Relaxed surfaces of N7Al7In5 (P3m1)

Miller indices refer to the conventional cell with roughly a = 3.1 Å, c = 64.6 Å. A slab's termination, or an adsorbate's site, needn't be the most stable one. Unless it was free, the lattice is the bulk crystal's, which may come from another functional.

A (0001) slab (14 Al, 10 In and 14 N atoms), relaxed in r2SCAN with the first 34 atoms held:
38
Lattice="3.1311 0 0 -1.5656 2.7116 0 0 0 75.8534" pbc="T T F"
In 1.566 0.904 13.14
In 0 1.808 16.127
In 0 0 19.091
In 1.566 0.904 22.049
In 0 0 24.958
In 0 0 28.088
N 0 0 30.336
Al 0 1.808 30.884
N 0 1.808 32.794
Al 0 0 33.358
N 0 0 35.267
Al 0 1.808 35.833
N 0 1.808 37.741
Al 0 0 38.308
N 0 0 40.216
Al 0 1.808 40.783
N 0 1.808 42.69
Al 0 0 43.257
N 0 0 45.165
Al 0 1.808 45.732
N 0 1.808 47.639
Al 0 0 48.206
N 0 0 50.114
Al 0 1.808 50.681
N 0 1.808 52.589
Al 0 0 53.155
N 0 0 55.063
Al 0 1.808 55.63
N 0 1.808 57.538
Al 0 0 58.105
N 0 0 60.013
Al 0 1.808 60.58
N 0 1.808 62.491
Al 0 0 63.074
In 0 1.808 7.192
In 0 0 10.133
In 0 0 65.863
In 1.566 0.904 68.642

A (0001) slab (14 Al, 10 In and 14 N atoms), relaxed in r2SCAN with the first 33 atoms held:
38
Lattice="3.1311 0 0 -1.5656 2.7116 0 0 0 75.8156" pbc="T T F"
N 0 1.808 11.876
Al 0 0 12.441
N 0 0 14.349
Al 0 1.808 14.915
N 0 1.808 16.823
Al 0 0 17.39
N 0 0 19.298
Al 0 1.808 19.865
N 0 1.808 21.772
Al 0 0 22.339
N 0 0 24.247
Al 0 1.808 24.814
N 0 1.808 26.722
Al 0 0 27.289
N 0 0 29.196
Al 0 1.808 29.763
N 0 1.808 31.671
Al 0 0 32.238
N 0 0 34.145
Al 0 1.808 34.712
N 0 1.808 36.62
Al 0 0 37.187
N 0 0 39.095
Al 0 1.808 39.662
N 0 1.808 41.573
Al 0 0 42.156
In 0 0 44.947
In 1.566 0.904 47.765
In 0 1.808 50.857
In 0 0 53.839
In 1.566 0.904 56.827
In 0 1.808 59.814
In 0 0 62.778
In 0 0 7.171
N 0 0 9.416
Al 0 1.808 9.967
In 1.566 0.904 65.759
In 0 0 68.667
